Relaxed crystal structures

BaP10 (Cmc21), relaxed in r2SCAN:
{"group": "Cmc2_1", "cell": {"a": 6.485, "b": 12.864, "c": 12.119}, "sites": [["Ba", "4a", 0, 0.1868, 0], ["P", "4a", 0, 0.0682, 0.4482], ["P", "4a", 0, 0.0907, 0.726], ["P", "4a", 0, 0.1879, 0.5779], ["P", "4a", 0, 0.3901, 0.4005], ["P", "4a", 0, 0.4087, 0.2234], ["P", "4a", 0, 0.4471, 0.9404], ["P", "8b", 0.2453, 0.3746, 0.8409], ["P", "8b", 0.2496, 0.0228, 0.1906]]}

AlP (P63mc), relaxed in r2SCAN:
{"group": "P6_3mc", "cell": {"a": 3.868, "c": 6.35}, "sites": [["Al", "2b", "1/3", "2/3", 0], ["P", "2b", "1/3", "2/3", 0.3748]]}

GaAl2P3 (Cmc21), relaxed in r2SCAN:
{"group": "Cmc2_1", "cell": {"a": 11.58, "b": 6.685, "c": 6.35}, "sites": [["Ga", "4a", 0, 0.3337, 0], ["Al", "8b", 0.1667, 0.8333, -0.0012], ["P", "4a", 0, 0.3338, 0.3738], ["P", "8b", 0.1663, 0.8331, 0.3732]]}

InAl3P4 (Pmn21), relaxed in r2SCAN:
{"group": "Pmn2_1", "cell": {"a": 7.875, "b": 6.812, "c": 6.473}, "sites": [["In", "2a", 0, 0.8346, 0], ["Al", "2a", 0, 0.1725, 0.4987], ["Al", "4b", 0.2507, 0.3353, -0.002], ["P", "2a", 0, 0.838, 0.395], ["P", "2a", 0, 0.1866, 0.8661], ["P", "4b", 0.2376, 0.341, 0.3653]]}

GaAl3P4 (P3m1), relaxed in r2SCAN:
{"group": "P3m1", "cell": {"a": 3.862, "c": 12.698}, "sites": [["Ga", "1b", "1/3", "2/3", 0], ["Al", "1c", "2/3", "1/3", 0.2491], ["Al", "1b", "1/3", "2/3", 0.4995], ["Al", "1c", "2/3", "1/3", 0.7495], ["P", "1b", "1/3", "2/3", 0.1868], ["P", "1c", "2/3", "1/3", 0.4366], ["P", "1b", "1/3", "2/3", 0.6869], ["P", "1c", "2/3", "1/3", 0.9369]]}

MgAl2GeP4 (Pmn21), relaxed in r2SCAN:
{"group": "Pmn2_1", "cell": {"a": 7.905, "b": 6.719, "c": 6.415}, "sites": [["Mg", "2a", 0, 0.8387, 0], ["Ge", "2a", 0, 0.1766, 0.5025], ["Al", "4b", 0.2522, 0.333, 0.0024], ["P", "2a", 0, 0.844, 0.396], ["P", "2a", 0, 0.193, 0.8669], ["P", "4b", 0.237, 0.3377, 0.3732]]}

InAl4P5 (Cmc21), relaxed in r2SCAN:
{"group": "Cmc2_1", "cell": {"a": 19.629, "b": 6.789, "c": 6.443}, "sites": [["In", "4a", 0, 0.3282, 0], ["Al", "8b", 0.1035, 0.8358, -0.0016], ["Al", "8b", 0.2027, 0.3334, -0.0031], ["P", "4a", 0, 0.3113, 0.3938], ["P", "8b", 0.1073, 0.8395, 0.3667], ["P", "8b", 0.1999, 0.3374, 0.3689]]}

InAl3P4 (Pmc21), relaxed in r2SCAN:
{"group": "Pmc2_1", "cell": {"a": 7.882, "b": 6.815, "c": 6.467}, "sites": [["In", "2a", 0, 0.3284, 0], ["Al", "4c", 0.2586, 0.8355, -0.0023], ["Al", "2b", 0.5, 0.334, -0.0029], ["P", "2a", 0, 0.3122, 0.393], ["P", "4c", 0.2649, 0.8406, 0.3656], ["P", "2b", 0.5, 0.3385, 0.3681]]}

InAlP2 (Pna21), relaxed in HSEsol:
{"group": "Pna2_1", "cell": {"a": 6.883, "b": 7.964, "c": 6.548}, "sites": [["In", "4a", 0.0872, 0.6239, 0], ["Al", "4a", 0.08, 0.1255, -0.0009], ["P", "4a", 0.0709, 0.1137, 0.3602], ["P", "4a", 0.0944, 0.6367, 0.3869]]}

GaAlP2 (Pna21), relaxed in r2SCAN:
{"group": "Pna2_1", "cell": {"a": 6.676, "b": 7.712, "c": 6.348}, "sites": [["Ga", "4a", 0.0831, 0.6251, 0], ["Al", "4a", 0.0837, 0.1248, -0.0009], ["P", "4a", 0.0838, 0.1253, 0.3736], ["P", "4a", 0.0827, 0.6247, 0.3738]]}

In2Al3P5 (Cmc21), relaxed in r2SCAN:
{"group": "Cmc2_1", "cell": {"a": 19.974, "b": 6.881, "c": 6.533}, "sites": [["In", "8b", 0.1961, 0.331, 0.0022], ["Al", "8b", 0.0937, 0.8364, -0.0007], ["Al", "4a", 0, 0.3338, -0.0024], ["P", "8b", 0.1931, 0.3163, 0.3899], ["P", "8b", 0.0926, 0.8426, 0.3653], ["P", "4a", 0, 0.3405, 0.3675]]}

InAl3P4 (I-42m), relaxed in r2SCAN:
{"group": "I-42m", "cell": {"a": 5.582, "c": 11.14}, "sites": [["In", "2a", 0, 0, 0], ["Al", "2b", 0, 0, 0.5], ["Al", "4d", 0, 0.5, 0.25], ["P", "8i", 0.2635, 0.2635, 0.1306]]}

InAl3P4 (Pmc21), relaxed in r2SCAN:
{"group": "Pmc2_1", "cell": {"a": 7.887, "b": 6.818, "c": 12.911}, "sites": [["In", "2a", 0, 0.6651, 0], ["In", "2b", 0.5, -0.0007, 0.2511], ["Al", "2b", 0.5, 0.6615, 0], ["Al", "4c", 0.25, 0.1682, 0.0004], ["Al", "2a", 0, 0.0003, 0.2505], ["Al", "4c", 0.2494, 0.4997, 0.2497], ["P", "2a", 0, 0.6685, 0.1969], ["P", "2b", 0.5, 0.6476, 0.1838], ["P", "4c", 0.2365, 0.1743, 0.1853], ["P", "2b", 0.5, 0.0036, 0.4488], ["P", "2a", 0, 0.9835, 0.4341], ["P", "4c", 0.263, 0.5079, 0.4331]]}

InAl3P4 (P63mc), relaxed in r2SCAN:
{"group": "P6_3mc", "cell": {"a": 7.873, "c": 6.474}, "sites": [["In", "2b", "1/3", "2/3", 0], ["Al", "6c", 0.8354, 0.1646, -0.0031], ["P", "2b", "1/3", "2/3", 0.3944], ["P", "6c", 0.8407, 0.1593, 0.3644]]}
